Relaxed structures from a DFT study of an adlayer of Cp on Si-terminated MnP-type RhSi(011) (axes b < a < c)

They can include metastable forms and reference structures, such as a clean host or a free molecule. Learned potentials proposed many of the starting structures, and made any amorphous part.

A slab (C40H40Rh48Si48), relaxed in rev-vdW-DF2 with the first 48 atoms held:
176
Lattice="13.2151 0 0 -5.5688 11.9845 0 0 0 25" pbc="T T F"
Si 12.645 1.027 6
Si 5.431 1.414 6
Si 7.949 4.023 6
Si 0.735 4.41 6
Si 3.253 7.019 6
Si 9.255 7.406 6
Si -1.443 10.016 6
Si 4.559 10.403 6
Rh 10.353 0.718 6.726
Rh 1.421 2.201 6.726
Rh 5.657 3.714 6.726
Rh 9.94 5.197 6.726
Rh 0.961 6.71 6.726
Rh 5.244 8.194 6.726
Rh -3.735 9.707 6.726
Rh 0.548 11.19 6.726
Rh 3.475 0.243 6.992
Rh 7.711 1.756 6.992
Rh -1.221 3.239 6.992
Rh 3.015 4.752 6.992
Rh 7.298 6.235 6.992
Rh -1.681 7.748 6.992
Rh 2.602 9.231 6.992
Rh 6.838 10.744 6.992
Si 3.701 2.543 7.718
Si 9.702 2.93 7.718
Si -0.995 5.539 7.718
Si 5.006 5.926 7.718
Si 7.524 8.535 7.718
Si 0.31 8.922 7.718
Si 2.828 11.531 7.718
Si -4.386 11.918 7.718
Si 0.161 2.173 8.795
Si 6.162 2.559 8.795
Si 8.68 5.169 8.795
Si 1.466 5.556 8.795
Si 3.984 8.165 8.795
Si -3.23 8.552 8.795
Si -0.712 11.161 8.795
Si 5.289 11.548 8.795
Rh 6.848 0.35 9.521
Rh 11.084 1.863 9.521
Rh 2.152 3.346 9.521
Rh 6.388 4.859 9.521
Rh -2.544 6.343 9.521
Rh 1.692 7.856 9.521
Rh 5.975 9.339 9.521
Rh -3.004 10.852 9.521
Rh -0.459 4.397 9.701
Rh 3.742 5.925 9.71
Rh 3.364 10.39 9.702
Rh 7.565 11.917 9.71
Rh 4.223 1.388 9.774
Rh 8.454 2.967 9.768
Rh 8.046 7.38 9.774
Rh -0.938 8.959 9.767
Si 9.113 0.734 10.473
Si 1.95 1.06 10.512
Si 4.432 3.708 10.496
Si 10.477 4.076 10.459
Si -0.279 6.726 10.472
Si 5.773 7.052 10.513
Si 8.254 9.7 10.495
Si 1.085 10.069 10.458
Si 5.626 0.41 11.616
Si 9.449 6.4 11.615
Si 11.639 0.787 11.69
Si 0.931 3.394 11.66
Si 6.859 3.797 11.733
Si 2.248 6.782 11.692
Si 4.754 9.386 11.662
Si -2.535 9.79 11.732
Rh 7.686 1.555 12.213
Rh -1.4 3.135 12.153
Rh 2.997 4.57 12.165
Rh -1.708 7.547 12.212
Rh 2.422 9.129 12.154
Rh 6.82 10.56 12.165
Rh 0.68 1.113 12.427
Rh 0.29 5.581 12.406
Rh 4.504 7.105 12.428
Rh 4.112 11.573 12.407
Rh 3.334 0.106 12.453
Rh 4.934 2.559 12.528
Rh 9.124 4.089 12.463
Rh 7.159 6.097 12.455
Rh 8.757 8.551 12.527
Rh -0.271 10.083 12.459
Si -1.964 5.249 13.094
Si 1.856 11.244 13.097
Si 9.951 1.901 13.286
Si 2.568 2.431 13.306
Si 0.553 7.896 13.286
Si 6.393 8.421 13.308
Si 5.108 4.923 13.371
Si -4.285 10.916 13.371
C 4.253 0.029 14.494
C 9.054 4.916 14.547
C 8.09 6.019 14.494
C -0.355 10.907 14.542
C 5.032 1.259 14.664
H 0.574 4.393 14.726
C 8.866 7.253 14.655
H 4.425 10.395 14.745
C 10.405 5.507 14.831
C 0.996 11.493 14.832
H 11.012 0.595 14.919
C 6.363 0.954 14.869
H 4.615 2.225 14.937
H 1.558 6.572 14.937
C -3.016 6.953 14.855
H 8.446 8.218 14.929
H 8.767 3.983 15.044
H 7.153 5.896 15.044
H -0.646 9.973 15.035
H -2.253 11.892 15.044
H 7.151 1.673 15.076
H -2.231 7.678 15.053
C 10.459 1.526 15.162
H 1.228 1.809 15.168
C 1.97 2.636 15.18
C 1.056 7.535 15.166
H 5.059 7.801 15.174
C 5.806 8.622 15.185
H 4.114 3.974 15.275
C 4.925 4.732 15.312
H 2.896 8.86 15.325
H 7.935 9.971 15.276
C -4.465 10.725 15.314
H -0.984 2.929 15.413
C 1.267 3.932 15.435
C 5.115 9.923 15.45
H -2.212 5.037 15.622
H 1.588 11.009 15.619
H 12.892 0.448 15.826
C 11.311 2.533 15.836
H 3.487 6.432 15.813
C 1.979 8.509 15.793
H 6.675 3.38 15.926
H -2.721 9.361 15.918
H 8.612 0.509 16.018
C 9.363 1.283 16.13
C 4.353 5.848 16.114
H -0.811 6.628 16.11
C -5.028 11.843 16.121
C 6.019 4.207 16.181
C -0.017 7.364 16.176
C -3.372 10.191 16.178
C 2.785 2.45 16.422
C 6.625 8.423 16.423
H 3.376 1.566 16.643
H 7.21 7.534 16.638
C 1.614 4.404 16.664
C 5.471 10.385 16.68
C 10.748 2.868 17.032
C 1.481 8.887 17.004
H 1.258 5.325 17.123
H 5.124 11.308 17.144
C 9.531 2.098 17.212
C 0.235 8.181 17.24
C 2.541 3.475 17.28
C 6.037 4.91 17.348
C 4.996 5.919 17.311
C 6.392 9.446 17.288
C -3.343 10.893 17.345
C -4.379 11.908 17.315
H 11.143 3.593 17.745
H 1.941 9.599 17.692
H 0.971 0.624 18.121
H 8.881 2.143 18.087
H 4.769 6.62 18.114
H -0.377 8.268 18.139
H 6.722 4.743 18.18
H -2.655 10.72 18.174
H 2.971 3.59 18.275
H 6.826 9.551 18.282

A slab (C40H40Rh48Si48), relaxed in rev-vdW-DF2 with the first 48 atoms held:
176
Lattice="13.2151 0 0 -5.5688 11.9845 0 0 0 25" pbc="T T F"
Si 12.645 1.027 6
Si 5.431 1.414 6
Si 7.949 4.023 6
Si 0.735 4.41 6
Si 3.253 7.019 6
Si 9.255 7.406 6
Si -1.443 10.016 6
Si 4.559 10.403 6
Rh 10.353 0.718 6.726
Rh 1.421 2.201 6.726
Rh 5.657 3.714 6.726
Rh 9.94 5.197 6.726
Rh 0.961 6.71 6.726
Rh 5.244 8.194 6.726
Rh -3.735 9.707 6.726
Rh 0.548 11.19 6.726
Rh 3.475 0.243 6.992
Rh 7.711 1.756 6.992
Rh -1.221 3.239 6.992
Rh 3.015 4.752 6.992
Rh 7.298 6.235 6.992
Rh -1.681 7.748 6.992
Rh 2.602 9.231 6.992
Rh 6.838 10.744 6.992
Si 3.701 2.543 7.718
Si 9.702 2.93 7.718
Si -0.995 5.539 7.718
Si 5.006 5.926 7.718
Si 7.524 8.535 7.718
Si 0.31 8.922 7.718
Si 2.828 11.531 7.718
Si -4.386 11.918 7.718
Si 0.161 2.173 8.795
Si 6.162 2.559 8.795
Si 8.68 5.169 8.795
Si 1.466 5.556 8.795
Si 3.984 8.165 8.795
Si -3.23 8.552 8.795
Si -0.712 11.161 8.795
Si 5.289 11.548 8.795
Rh 6.848 0.35 9.521
Rh 11.084 1.863 9.521
Rh 2.152 3.346 9.521
Rh 6.388 4.859 9.521
Rh -2.544 6.343 9.521
Rh 1.692 7.856 9.521
Rh 5.975 9.339 9.521
Rh -3.004 10.852 9.521
Rh 8.434 2.939 9.713
Rh -0.46 4.391 9.714
Rh 3.738 5.929 9.712
Rh 8.063 7.386 9.717
Rh 3.374 10.391 9.703
Rh 7.568 11.93 9.715
Rh 4.228 1.394 9.763
Rh -0.939 8.959 9.764
Si 9.117 0.739 10.468
Si 1.96 1.065 10.515
Si 4.428 3.716 10.507
Si 10.466 4.076 10.485
Si -0.299 6.724 10.478
Si 5.783 7.063 10.476
Si 8.237 9.713 10.47
Si 1.093 10.069 10.451
Si 5.654 0.428 11.617
Si 11.647 0.832 11.717
Si 0.943 3.409 11.68
Si 6.9 3.824 11.75
Si 9.461 6.394 11.743
Si 2.218 6.783 11.704
Si 4.795 9.392 11.71
Si -2.499 9.8 11.721
Rh 7.704 1.578 12.203
Rh -1.395 3.174 12.212
Rh 3.013 4.582 12.196
Rh 7.114 6.172 12.234
Rh -1.706 7.557 12.223
Rh 2.435 9.141 12.158
Rh 6.832 10.583 12.182
Rh 3.379 0.141 12.419
Rh 0.702 1.122 12.436
Rh 9.176 4.105 12.411
Rh 0.262 5.58 12.412
Rh 4.482 7.121 12.388
Rh 8.783 8.588 12.419
Rh -0.248 10.096 12.438
Rh 4.134 11.587 12.394
Rh 4.973 2.587 12.507
Si 1.878 11.257 13.088
Si 9.902 1.938 13.296
Si 2.629 2.409 13.295
Si 5.179 4.991 13.333
Si -2.021 5.313 13.322
Si 0.511 7.91 13.267
Si 6.512 8.319 13.298
Si -4.225 10.905 13.317
C 4.352 0.041 14.486
C -0.309 10.886 14.527
C 5.175 1.225 14.724
H 0.749 4.377 14.686
H 12.322 0.904 14.844
H 4.439 10.162 14.821
H 4.795 2.223 14.925
H 3.22 7.804 14.912
H -0.659 9.941 14.948
C 1.053 11.396 14.874
C 6.475 0.851 14.994
H -2.194 11.935 14.971
H 9.725 0.392 15.121
H 7.214 3.557 15.121
H 8.747 6.361 15.073
H 0.894 6.482 15.114
C 0.97 7.585 15.139
H -2.785 8.742 15.121
C 10.143 1.415 15.193
H 1.269 1.815 15.157
C 2.058 2.59 15.184
H 10.243 4.165 15.154
C 10.69 5.182 15.193
H 5.29 7.633 15.21
C 5.97 8.508 15.162
H 8.061 9.941 15.21
C -4.206 10.516 15.217
H 7.281 1.528 15.252
H 4.475 3.909 15.318
C 5.245 4.703 15.25
C 1.458 3.937 15.389
C 11.598 1.397 15.492
C 2.339 8.025 15.511
C 5.235 9.772 15.455
H 1.667 10.825 15.582
C 6.573 4.207 15.713
C 9.64 6.133 15.654
C -3.121 9.611 15.685
C 0.112 8.138 16.215
H -0.639 4.572 16.316
C -1.53 5.186 16.297
C 4.844 5.672 16.308
H 3.888 6.188 16.327
H -0.957 7.972 16.268
C 6.909 8.377 16.308
C -4.322 11.521 16.302
H 0.478 0.299 16.352
C 9.556 2.146 16.355
C 2.891 2.4 16.409
H 7.581 7.537 16.438
H 8.498 2.329 16.523
C 1.892 4.456 16.571
C 5.678 10.281 16.639
H 3.427 1.489 16.653
C 11.826 2.053 16.664
C 2.28 8.733 16.675
C 6.87 4.783 16.91
C 9.973 6.587 16.894
C -2.687 10.035 16.905
H 1.615 5.422 16.995
H -0.419 2.224 17.134
C 0.897 8.797 17.114
H 5.325 11.195 17.118
C 10.557 2.492 17.211
C 2.766 3.492 17.211
H 3.129 9.183 17.189
C 6.697 9.4 17.181
C 5.783 5.665 17.293
C -1.982 5.991 17.296
C -3.437 11.211 17.29
H 7.787 4.634 17.48
H 9.403 7.289 17.5
H -1.911 9.57 17.512
H 0.554 9.305 18.017
H 10.436 3.03 18.15
H 7.22 9.557 18.124
H 3.248 3.632 18.178
H -1.478 6.173 18.246
H 5.737 6.237 18.219
H -3.322 11.746 18.233

A slab (C40H40Rh48Si48), relaxed in rev-vdW-DF2 with the first 48 atoms held:
176
Lattice="13.2151 0 0 -5.5688 11.9845 0 0 0 25" pbc="T T F"
Si 12.645 1.027 6
Si 5.431 1.414 6
Si 7.949 4.023 6
Si 0.735 4.41 6
Si 3.253 7.019 6
Si 9.255 7.406 6
Si -1.443 10.016 6
Si 4.559 10.403 6
Rh 10.353 0.718 6.726
Rh 1.421 2.201 6.726
Rh 5.657 3.714 6.726
Rh 9.94 5.197 6.726
Rh 0.961 6.71 6.726
Rh 5.244 8.194 6.726
Rh -3.735 9.707 6.726
Rh 0.548 11.19 6.726
Rh 3.475 0.243 6.992
Rh 7.711 1.756 6.992
Rh -1.221 3.239 6.992
Rh 3.015 4.752 6.992
Rh 7.298 6.235 6.992
Rh -1.681 7.748 6.992
Rh 2.602 9.231 6.992
Rh 6.838 10.744 6.992
Si 3.701 2.543 7.718
Si 9.702 2.93 7.718
Si -0.995 5.539 7.718
Si 5.006 5.926 7.718
Si 7.524 8.535 7.718
Si 0.31 8.922 7.718
Si 2.828 11.531 7.718
Si -4.386 11.918 7.718
Si 0.161 2.173 8.795
Si 6.162 2.559 8.795
Si 8.68 5.169 8.795
Si 1.466 5.556 8.795
Si 3.984 8.165 8.795
Si -3.23 8.552 8.795
Si -0.712 11.161 8.795
Si 5.289 11.548 8.795
Rh 6.848 0.35 9.521
Rh 11.084 1.863 9.521
Rh 2.152 3.346 9.521
Rh 6.388 4.859 9.521
Rh -2.544 6.343 9.521
Rh 1.692 7.856 9.521
Rh 5.975 9.339 9.521
Rh -3.004 10.852 9.521
Rh 4.244 1.397 9.713
Rh 8.433 2.934 9.717
Rh -0.453 4.4 9.715
Rh 3.739 5.928 9.714
Rh 3.366 10.382 9.712
Rh 7.566 11.933 9.703
Rh 8.084 7.418 9.764
Rh -0.954 8.916 9.763
Si 9.1 0.731 10.476
Si 1.961 1.089 10.468
Si 4.418 3.719 10.485
Si 10.47 4.072 10.471
Si -0.297 6.72 10.515
Si 5.787 7.056 10.478
Si 8.234 9.729 10.451
Si 1.068 10.076 10.507
Si -2.431 9.803 11.617
Si 5.692 0.38 11.75
Si 11.628 0.816 11.71
Si 0.978 3.424 11.717
Si 6.943 3.784 11.742
Si 9.504 6.358 11.721
Si 2.257 6.786 11.68
Si 4.78 9.364 11.703
Rh 3.316 0.162 12.204
Rh 7.731 1.563 12.234
Rh -1.365 3.166 12.182
Rh 3.029 4.567 12.212
Rh 7.136 6.133 12.224
Rh 2.448 9.158 12.196
Rh 6.827 10.555 12.158
Rh 0.683 1.142 12.394
Rh 4.988 2.562 12.411
Rh 9.219 4.094 12.419
Rh 0.285 5.605 12.437
Rh 4.514 7.083 12.411
Rh -1.733 7.619 12.419
Rh 8.823 8.525 12.438
Rh 4.132 11.56 12.389
Rh -0.187 10.095 12.507
Si -4.235 10.942 13.088
Si 9.931 1.921 13.298
Si 2.716 2.307 13.296
Si 5.233 4.901 13.321
Si -1.982 5.259 13.317
Si 0.64 7.894 13.295
Si 6.521 8.292 13.266
Si 1.907 11.295 13.333
C -2.234 8.46 14.485
C -3.65 8.803 14.527
H 3.216 7.019 14.686
C -1.507 9.705 14.723
H 12.478 0.822 14.82
H 0.757 4.066 14.842
H 8.856 8.088 14.948
H -0.442 9.781 14.925
C -3.761 10.253 14.873
H 5.277 10.705 14.908
H -1.905 7.536 14.971
C -2.394 10.726 14.994
H 5.314 0.556 15.115
H 1.389 1.495 15.121
H 7.218 3.128 15.072
H 8.663 5.658 15.12
H 5.062 8.04 15.111
C 6.03 8.574 15.137
H 9.825 0.524 15.211
C 10.332 1.51 15.162
C 2.14 2.306 15.192
H 4.596 3.554 15.155
H 10.747 4.011 15.211
C 5.328 4.389 15.192
C -2.344 5.114 15.217
H 0.675 6.411 15.158
C 1.044 7.454 15.183
C 1.614 11.238 15.25
H 1.219 10.204 15.32
H -2.12 11.743 15.252
C 2.518 7.478 15.389
C 11.788 1.379 15.455
C 1.51 3.618 15.49
C 5.85 10.001 15.508
H -4.538 10.57 15.582
C 6.173 0.249 15.71
C 6.635 3.841 15.653
C 9.593 5.718 15.684
C 6.893 8.031 16.214
C 9.817 2.307 16.309
C 4.912 5.293 16.296
C -1.384 5.432 16.302
H 3.979 5.841 16.314
H 7.193 6.991 16.27
H 3.531 10.634 16.331
C 2.66 11.284 16.309
C 3.051 2.084 16.354
H 8.771 2.56 16.439
H -0.369 5.055 16.352
C 0.521 8.129 16.409
H 3.663 1.202 16.523
C 12.063 1.996 16.638
C 2.807 8.091 16.57
C 2.008 4.103 16.662
H -0.531 8.232 16.653
C 6.516 10.247 16.672
C 6.567 0.761 16.907
C 6.905 4.335 16.893
C 9.795 6.292 16.904
H 3.8 8.247 16.994
H -0.174 2.062 17.116
H 1.754 5.055 17.13
C 7.158 9.021 17.113
C 10.835 2.547 17.18
C 2.942 3.138 17.209
C 1.564 8.478 17.21
H 6.564 11.207 17.186
C 7.825 0.148 17.293
C 5.832 5.225 17.294
C -2.037 6.106 17.29
H 6.045 1.53 17.475
H 7.783 4.115 17.499
H 9.048 6.801 17.51
H 7.762 8.925 18.016
H 10.757 3.088 18.123
H 3.481 3.256 18.148
H 8.361 0.348 18.22
H 5.784 5.758 18.245
H -1.6 6.436 18.233
H 1.488 8.974 18.177

A slab (C45H45Rh48Si48), relaxed in rev-vdW-DF2 with the first 48 atoms held:
186
Lattice="13.2151 0 0 -5.5688 11.9845 0 0 0 25" pbc="T T F"
Si 12.645 1.027 6
Si 5.431 1.414 6
Si 7.949 4.023 6
Si 0.735 4.41 6
Si 3.253 7.019 6
Si 9.255 7.406 6
Si -1.443 10.016 6
Si 4.559 10.403 6
Rh 10.353 0.718 6.726
Rh 1.421 2.201 6.726
Rh 5.657 3.714 6.726
Rh 9.94 5.197 6.726
Rh 0.961 6.71 6.726
Rh 5.244 8.194 6.726
Rh -3.735 9.707 6.726
Rh 0.548 11.19 6.726
Rh 3.475 0.243 6.992
Rh 7.711 1.756 6.992
Rh -1.221 3.239 6.992
Rh 3.015 4.752 6.992
Rh 7.298 6.235 6.992
Rh -1.681 7.748 6.992
Rh 2.602 9.231 6.992
Rh 6.838 10.744 6.992
Si 3.701 2.543 7.718
Si 9.702 2.93 7.718
Si -0.995 5.539 7.718
Si 5.006 5.926 7.718
Si 7.524 8.535 7.718
Si 0.31 8.922 7.718
Si 2.828 11.531 7.718
Si -4.386 11.918 7.718
Si 0.161 2.173 8.795
Si 6.162 2.559 8.795
Si 8.68 5.169 8.795
Si 1.466 5.556 8.795
Si 3.984 8.165 8.795
Si -3.23 8.552 8.795
Si -0.712 11.161 8.795
Si 5.289 11.548 8.795
Rh 6.848 0.35 9.521
Rh 11.084 1.863 9.521
Rh 2.152 3.346 9.521
Rh 6.388 4.859 9.521
Rh -2.544 6.343 9.521
Rh 1.692 7.856 9.521
Rh 5.975 9.339 9.521
Rh -3.004 10.852 9.521
Rh 8.445 2.94 9.743
Rh -0.46 4.391 9.717
Rh 3.754 5.942 9.732
Rh 3.355 10.378 9.742
Rh 7.564 11.912 9.714
Rh 4.227 1.389 9.751
Rh 8.026 7.364 9.8
Rh -0.932 8.962 9.763
Si 10.47 4.092 10.434
Si -0.294 6.741 10.424
Si 9.099 0.721 10.466
Si 1.948 1.062 10.474
Si 4.405 3.731 10.47
Si 8.236 9.701 10.482
Si 1.07 10.085 10.539
Si 5.759 7.072 10.59
Si 5.684 0.443 11.635
Si 0.986 3.404 11.644
Si 6.956 3.758 11.607
Si 2.262 6.865 11.62
Si 11.661 0.76 11.665
Si 9.452 6.435 11.68
Si 4.749 9.341 11.72
Si -2.461 9.8 11.717
Rh 7.708 1.536 12.243
Rh -1.34 3.112 12.161
Rh 2.988 4.638 12.245
Rh -1.71 7.561 12.173
Rh 6.8 10.525 12.179
Rh 3.354 0.173 12.308
Rh 0.313 5.608 12.33
Rh 2.371 9.161 12.271
Rh 0.711 1.133 12.403
Rh 4.978 2.64 12.426
Rh 9.216 4.109 12.413
Rh 4.127 11.579 12.392
Rh 8.799 8.606 12.47
Rh 7.193 6.04 12.563
Rh 4.522 7.103 12.601
Rh -0.212 10.189 12.609
Si 9.927 1.915 13.207
Si -1.95 5.322 13.163
Si 2.68 2.403 13.305
Si -4.319 10.902 13.331
Si 5.306 4.829 13.351
Si 0.363 7.844 13.375
Si 6.539 8.317 13.481
Si 1.886 11.308 13.453
H 3.698 0.187 14.053
H 2.41 5.214 14.062
H 9.088 4.542 14.189
C -0.944 11.471 14.245
C -1.243 3.113 14.311
C 3.41 5.683 14.304
H 7.072 2.811 14.438
C 7.982 4.891 14.387
H 2.715 7.808 14.421
H -0.228 2.799 14.575
H 5.87 1.337 14.683
C 3.435 7.046 14.722
H 3.721 10.729 14.783
H -0.113 1.005 14.897
C 10.883 2.195 14.89
C -1.533 4.517 14.882
H -2.084 9.682 14.903
H 5.703 10.918 14.918
C 5.54 0.355 15.017
C 7.32 3.71 14.999
C 4.434 4.965 15.13
H -2.246 7.83 15.112
H 11.224 1.185 15.171
C 2.322 2.616 15.233
H -0.636 5.074 15.196
H 7.744 9.284 15.22
C -1.373 10.451 15.172
C 2.743 11.073 15.207
C -4.202 11.308 15.249
H -3.231 11.837 15.208
H 1.481 1.879 15.283
C 0.037 7.714 15.325
H 4.293 3.919 15.418
H 1.017 4.492 15.351
H 8.795 6.713 15.437
C 6.693 8.926 15.357
C 8.258 5.769 15.529
H 0.226 8.801 15.499
C 0.36 0.353 15.625
H 8.718 1.288 15.564
C -1.398 7.55 15.733
C 5.878 10.134 15.654
C 1.734 3.841 15.84
C 4.226 7.136 15.896
C 8.539 0.317 16.007
C 10.341 2.972 16.029
C 10.772 4.248 16.013
H 2.198 9.016 16.014
C 4.818 5.92 16.145
C 2.375 10.06 16.225
H 3.765 1.175 16.264
C 3.212 2.103 16.316
C -0.032 11.881 16.32
C 7.26 3.879 16.356
C 0.77 7.05 16.45
C -0.811 10.694 16.41
H 1.848 6.942 16.519
H 4.311 8.037 16.493
C -4.066 10.507 16.511
H -3.409 9.651 16.639
C 7.829 5.155 16.681
C 6.755 8.237 16.679
H 9.702 2.555 16.804
H 10.532 4.987 16.767
H 7.307 7.335 16.868
C 0.086 0.273 16.952
H 5.466 5.693 16.983
C -1.454 7.045 16.993
C 5.567 10.162 16.979
H 6.861 3.158 17.072
C 2.161 3.962 17.13
H 6.013 0.392 17.158
C 8.381 0.033 17.326
H -0.951 10.091 17.307
C 3.074 2.883 17.424
C -0.113 6.72 17.432
H 12.621 0.924 17.504
C 2.448 10.618 17.464
H 5.045 10.967 17.486
C -4.765 11.125 17.501
H -2.362 6.9 17.58
C 6.127 8.995 17.616
H 7.932 5.545 17.696
H 1.855 4.737 17.829
H 8.47 0.742 18.152
H 3.552 2.705 18.388
H 0.141 6.288 18.4
H 2.267 10.099 18.406
H -4.792 10.814 18.544
H 6.066 8.768 18.682

A slab (C45H45Rh48Si48), relaxed in rev-vdW-DF2 with the first 48 atoms held:
186
Lattice="13.2151 0 0 -5.5688 11.9845 0 0 0 25" pbc="T T F"
Si 12.645 1.027 6
Si 5.431 1.414 6
Si 7.949 4.023 6
Si 0.735 4.41 6
Si 3.253 7.019 6
Si 9.255 7.406 6
Si -1.443 10.016 6
Si 4.559 10.403 6
Rh 10.353 0.718 6.726
Rh 1.421 2.201 6.726
Rh 5.657 3.714 6.726
Rh 9.94 5.197 6.726
Rh 0.961 6.71 6.726
Rh 5.244 8.194 6.726
Rh -3.735 9.707 6.726
Rh 0.548 11.19 6.726
Rh 3.475 0.243 6.992
Rh 7.711 1.756 6.992
Rh -1.221 3.239 6.992
Rh 3.015 4.752 6.992
Rh 7.298 6.235 6.992
Rh -1.681 7.748 6.992
Rh 2.602 9.231 6.992
Rh 6.838 10.744 6.992
Si 3.701 2.543 7.718
Si 9.702 2.93 7.718
Si -0.995 5.539 7.718
Si 5.006 5.926 7.718
Si 7.524 8.535 7.718
Si 0.31 8.922 7.718
Si 2.828 11.531 7.718
Si -4.386 11.918 7.718
Si 0.161 2.173 8.795
Si 6.162 2.559 8.795
Si 8.68 5.169 8.795
Si 1.466 5.556 8.795
Si 3.984 8.165 8.795
Si -3.23 8.552 8.795
Si -0.712 11.161 8.795
Si 5.289 11.548 8.795
Rh 6.848 0.35 9.521
Rh 11.084 1.863 9.521
Rh 2.152 3.346 9.521
Rh 6.388 4.859 9.521
Rh -2.544 6.343 9.521
Rh 1.692 7.856 9.521
Rh 5.975 9.339 9.521
Rh -3.004 10.852 9.521
Rh 4.242 1.394 9.709
Rh 8.451 2.944 9.734
Rh -0.456 4.397 9.725
Rh 3.751 5.937 9.732
Rh -0.955 8.931 9.706
Rh 3.365 10.378 9.71
Rh 7.557 11.921 9.702
Rh 8.033 7.359 9.774
Si 9.111 0.718 10.463
Si 1.952 1.074 10.453
Si 4.413 3.717 10.475
Si 10.469 4.076 10.49
Si -0.288 6.727 10.46
Si 8.233 9.706 10.466
Si 1.07 10.071 10.481
Si 5.772 7.058 10.558
Si 6.969 3.75 11.61
Si 2.265 6.846 11.632
Si 5.672 0.404 11.725
Si 11.613 0.811 11.71
Si 0.956 3.414 11.703
Si 9.489 6.41 11.701
Si 4.789 9.336 11.715
Si -2.474 9.794 11.724
Rh 3.308 0.166 12.182
Rh 7.735 1.556 12.198
Rh -1.381 3.186 12.213
Rh 2.988 4.597 12.243
Rh -1.675 7.582 12.185
Rh 2.431 9.157 12.203
Rh 6.822 10.566 12.167
Rh 0.668 1.135 12.379
Rh 4.975 2.589 12.421
Rh 0.33 5.633 12.403
Rh 8.775 8.557 12.412
Rh -0.197 10.114 12.427
Rh 4.113 11.547 12.379
Rh 9.238 4.128 12.518
Rh 7.174 5.994 12.533
Rh 4.552 7.053 12.556
Si -4.202 10.955 13.231
Si 9.956 1.914 13.323
Si 2.699 2.256 13.295
Si -1.929 5.359 13.274
Si 1.809 11.274 13.304
Si 5.304 4.743 13.374
Si 0.46 7.95 13.354
Si 6.516 8.334 13.388
H 2.394 5.32 14.065
H 9.071 4.645 14.276
C 7.921 4.888 14.346
C 3.453 5.674 14.266
H 3.145 7.904 14.376
H 7.216 2.736 14.549
C 3.655 7.018 14.743
H 12.64 1.175 14.846
H 7.049 9.955 14.847
H -1.705 10.141 14.885
H 4.506 10.334 14.916
H 10.192 0.284 14.988
H 8.185 0.505 15.028
C 7.307 3.711 15.018
H -4.217 9.454 15.044
H 5.719 1.396 15.112
C 4.333 4.825 15.131
C -3.913 10.523 15.1
H 1.623 1.308 15.162
C 10.394 1.369 15.157
C 2.215 2.251 15.191
H 0.464 3.712 15.19
C -1.833 5.737 15.153
H -0.717 5.875 15.182
H 8.398 6.885 15.202
H -2.311 7.969 15.204
H 1.82 8.54 15.191
C 6.4 9.116 15.19
C 1.772 11.782 15.177
H 4.092 3.778 15.316
C 0.833 8.052 15.29
C 7.942 5.921 15.372
C 11.832 1.384 15.548
C -2.494 10.528 15.521
C 5.204 9.893 15.628
C 6.271 0.682 15.72
C 1.339 3.334 15.716
C -2.374 7.009 15.709
H 1.486 5.932 15.877
H -0.11 10.03 15.859
C 4.32 6.958 15.99
H 11.383 3.691 16.113
C 0.082 9.005 16.148
H 3.999 1.307 16.219
C -2.125 4.729 16.195
C 4.704 5.662 16.238
C 0.969 6.843 16.155
C -4.626 11.171 16.238
C 3.225 2.059 16.269
C 7.126 4.018 16.337
H 2.917 10.177 16.325
H 7.519 11.339 16.29
C 9.685 1.704 16.431
C 2.196 10.983 16.359
H 8.61 1.797 16.542
C 7.001 8.665 16.478
C 7.476 5.394 16.551
H 7.936 8.126 16.577
H 4.454 7.801 16.656
C -2.406 11.029 16.781
C 11.929 1.59 16.89
C 1.757 3.669 16.97
C -2.82 6.769 16.972
C 5.205 9.99 16.99
C 6.208 0.51 17.071
H 6.76 3.332 17.102
H 5.136 5.302 17.165
C -3.726 11.436 17.221
C 2.917 2.87 17.317
C 10.536 5.357 17.27
C 10.6 1.78 17.435
C 0.398 7.099 17.364
C -0.139 8.442 17.363
H -1.497 11.12 17.371
H -0.36 1.618 17.463
H 7.417 5.922 17.502
C 6.308 9.214 17.512
C 1.565 11.456 17.466
H 1.284 4.399 17.626
H 4.511 10.57 17.596
H -3.21 7.523 17.659
H 5.564 1.063 17.757
H 10.242 4.879 18.204
H 0.347 6.411 18.208
H -0.626 8.922 18.212
H -3.952 11.883 18.19
H 3.451 2.925 18.267
H 10.374 1.966 18.485
H 1.699 11.086 18.483
H 6.568 9.129 18.567
